Relaxed surfaces of SSe4Mg5 (I-4)

Miller indices refer to the conventional cell with roughly a = 9.3 Å, c = 5.9 Å. A slab's termination, or an adsorbate's site, needn't be the most stable one. Unless it was free, the lattice is the bulk crystal's, which may come from another functional.

A (120) slab (25 Mg, 5 S and 20 Se atoms), relaxed in r2SCAN:
50
Lattice="5.8895 0 0 0 20.8183 0 0 0 22.7717" pbc="T T F"
Se 2.977 2.083 7.1
Se 2.962 6.269 7.06
Se 2.958 14.59 7.064
Se 2.953 18.688 7.087
S 2.919 10.418 7.246
Mg 1.724 4.174 7.58
Mg 1.782 8.383 7.63
Mg 1.799 12.463 7.618
Mg 1.666 16.635 7.646
Mg 1.748 20.802 7.594
Mg 4.308 6.242 9.226
Mg 4.284 10.422 9.238
Mg 4.356 14.649 9.199
Mg 4.357 18.666 9.221
Mg 4.263 2.069 9.304
Se 5.794 4.142 9.332
Se 5.786 8.339 9.313
Se 5.789 12.511 9.285
S 5.796 16.656 9.307
Se 5.791 20.808 9.317
Se 2.874 14.598 11.343
Mg 1.324 16.667 11.326
Mg 1.441 0.062 11.376
S 2.877 2.082 11.386
Mg 1.441 4.101 11.396
Se 2.88 6.247 11.405
Mg 1.324 8.315 11.445
Se 2.874 10.384 11.429
Mg 1.381 12.491 11.386
Se 2.88 18.735 11.367
Se 5.794 0.022 13.44
Mg 4.263 2.094 13.468
Se 5.791 4.174 13.455
S 5.796 8.326 13.465
Se 5.789 12.471 13.486
Mg 4.284 14.56 13.534
Se 5.786 16.643 13.459
Mg 4.308 18.74 13.545
Mg 4.357 6.316 13.551
Mg 4.356 10.333 13.572
Mg 1.666 8.347 15.126
Mg 1.782 16.599 15.142
Mg 1.748 4.18 15.177
Mg 1.799 12.519 15.153
Mg 1.724 20.808 15.192
S 2.919 14.564 15.526
Se 2.977 2.081 15.671
Se 2.953 6.294 15.684
Se 2.958 10.392 15.708
Se 2.962 18.713 15.712

A (312) slab (25 Mg, 5 S and 20 Se atoms), relaxed in r2SCAN with the first 10 atoms held:
50
Lattice="7.2119 0 0 2.4024 16.9992 0 0 0 22.791" pbc="T T F"
Mg 6.046 9.366 11.324
Se 3.588 0.003 11.386
Mg 3.528 2.577 11.41
S 1.202 3.399 11.398
Mg 1.212 5.865 11.392
Se 6.028 6.796 11.412
Se 3.616 10.216 11.389
Se 8.404 13.58 11.407
Mg 8.413 16.148 11.398
Mg 3.638 12.786 11.467
Se 1.137 3.314 7.126
Se 5.954 6.789 7.083
Se 3.53 10.145 7.11
Se 8.299 13.526 7.085
S 5.982 16.971 7.229
Mg 3.348 2.29 7.624
Mg 0.94 5.748 7.586
Mg 3.313 12.562 7.619
Mg 8.07 15.944 7.631
Mg 5.765 9.2 7.673
Mg 4.845 5.983 9.234
Mg 2.354 9.398 9.249
Mg 7.239 12.678 9.247
Mg 4.846 16.169 9.203
Se 0.02 0.014 9.307
Mg 7.27 2.59 9.325
Se 4.825 3.413 9.343
Se 2.414 6.819 9.329
S 7.224 10.205 9.325
Se 4.838 13.604 9.339
Se 7.221 10.228 13.448
Se 0.043 0.015 13.467
Mg 7.267 2.593 13.469
Se 4.818 3.407 13.478
Se 2.413 6.798 13.482
Mg 2.432 9.372 13.55
S 4.823 13.606 13.469
Mg 4.844 16.079 13.545
Mg 4.842 5.977 13.59
Mg 7.164 12.797 13.568
Mg 5.732 9.101 15.148
Mg 3.371 12.577 15.115
Mg 3.307 2.325 15.193
Mg 0.862 5.771 15.188
Mg 8.153 15.971 15.204
S 5.976 6.787 15.564
Se 1.09 3.346 15.677
Se 3.554 10.163 15.698
Se 8.363 13.547 15.693
Se 5.91 16.902 15.716

A (110) slab (20 Mg, 4 S and 16 Se atoms), relaxed in r2SCAN with the first 14 atoms held:
40
Lattice="7.2119 0 0 2.4024 10.7523 0 0 0 27.4867" pbc="T T F"
Mg 3.606 0 11.749
Mg 1.201 5.376 11.749
Se 7.194 3.217 12.418
Se 4.789 8.593 12.418
Mg 4.797 3.821 13.126
Mg 2.393 9.197 13.126
Se 3.615 1.618 13.743
Se 8.422 6.994 13.743
Mg 1.169 2.074 14.396
Mg 5.977 7.45 14.396
S 0 0 15.04
S 4.807 5.376 15.04
Mg 4.887 0.51 15.684
Mg 2.482 5.887 15.684
Se 7.103 9.533 7.056
Mg 4.856 9.501 8.122
S 6.434 2.488 8.377
Mg 4.828 0.795 8.495
S 3.421 7.696 8.465
Mg 8.379 8.366 8.908
Mg 5.603 4.323 9.492
Se 2.523 0.868 9.617
Se 6.999 6.383 9.869
Mg 7.409 1.576 10.374
Mg 4.542 7.054 10.465
Se 3.605 4.712 11.043
Se 8.433 10.181 10.977
Se 1.172 3.749 16.333
Se 6.04 9.117 16.369
Mg 3.567 9.7 16.857
Mg 5.972 4.45 17.061
Se 4.801 2.146 17.709
Se 2.965 7.373 17.772
Mg 2.285 2.212 17.989
Mg 5.38 8.056 18.762
Se 1.166 0.275 19.048
Mg 5.863 0.345 19.199
Se 6.338 5.724 19.186
Mg 8.216 7.349 19.311
Se 7.049 9.291 20.352

A (130) slab (40 Mg, 8 S and 32 Se atoms), relaxed in r2SCAN with the first 30 atoms held:
80
Lattice="11.7789 0 0 2.9447 14.7208 0 0 0 26.0966" pbc="T T F"
Se 2.944 10.598 10.965
Se 8.833 10.598 10.965
Mg 7.419 12.721 11.296
Mg 13.308 12.721 11.296
S 0 0 11.576
S 5.889 0 11.576
Mg 4.474 2 11.856
Mg 10.364 2 11.856
Se 5.889 4.123 12.188
Se 11.778 4.123 12.188
Mg 4.36 6.168 12.52
Mg 10.25 6.168 12.52
Se 5.89 8.221 12.755
Se 11.78 8.221 12.755
Mg 4.417 10.305 13.048
Mg 10.307 10.305 13.048
Se 5.89 12.388 13.342
Se 11.78 12.388 13.342
Mg 4.36 14.441 13.576
Mg 10.25 14.441 13.576
Se 2.944 1.766 13.909
Se 8.833 1.766 13.909
Mg 1.529 3.888 14.24
Mg 7.419 3.888 14.24
S 2.945 5.888 14.52
S 8.834 5.888 14.52
Mg 7.419 7.888 14.801
Mg 13.308 7.888 14.801
Se 2.944 10.011 15.132
Se 8.833 10.011 15.132
Se 6.582 0.537 7.215
Se 11.597 0.631 7.302
Mg 9.151 0.153 7.541
Se 6.055 4.707 7.88
Se 12.06 4.868 7.917
Mg 5.07 2.415 8.016
Mg 10.809 2.793 8.197
S 5.953 8.795 8.628
S 11.869 8.832 8.617
Mg 4.843 6.707 8.734
Mg 10.74 6.767 8.795
Mg 10.647 10.724 9.243
Se 11.829 12.924 9.214
Se 6.005 12.976 9.168
Mg 4.869 10.793 9.302
Mg 1.354 0.126 9.42
Mg 7.176 0.096 9.613
Se 3.051 2.208 9.67
Se 8.859 2.243 9.788
Mg 7.358 4.362 10.029
Mg 1.593 4.341 10.051
Se 2.96 6.476 10.411
Se 8.821 6.454 10.41
Mg 7.305 8.535 10.602
Mg 13.226 8.549 10.602
Mg 7.313 12.063 15.49
Mg 13.219 12.073 15.5
Se 8.85 14.126 15.679
Se 2.93 14.165 15.695
Mg 4.531 1.538 16.047
Mg 10.306 1.539 16.068
Se 11.802 3.663 16.31
Se 5.996 3.666 16.423
Mg 10.117 5.825 16.487
Mg 4.297 5.74 16.672
Mg 4.868 9.765 16.783
Se 6.014 7.595 16.929
Se 11.828 7.719 16.889
Mg 10.651 9.935 16.861
Mg 4.847 13.807 17.304
Mg 10.733 13.94 17.36
S 5.968 11.744 17.457
S 11.852 11.848 17.489
Mg 1.968 3.083 17.901
Mg 8.019 3.494 18.077
Se 3.214 1.002 18.172
Se 9.006 1.203 18.223
Mg 12.103 5.739 18.539
Se 2.765 5.247 18.79
Se 9.531 5.369 18.881
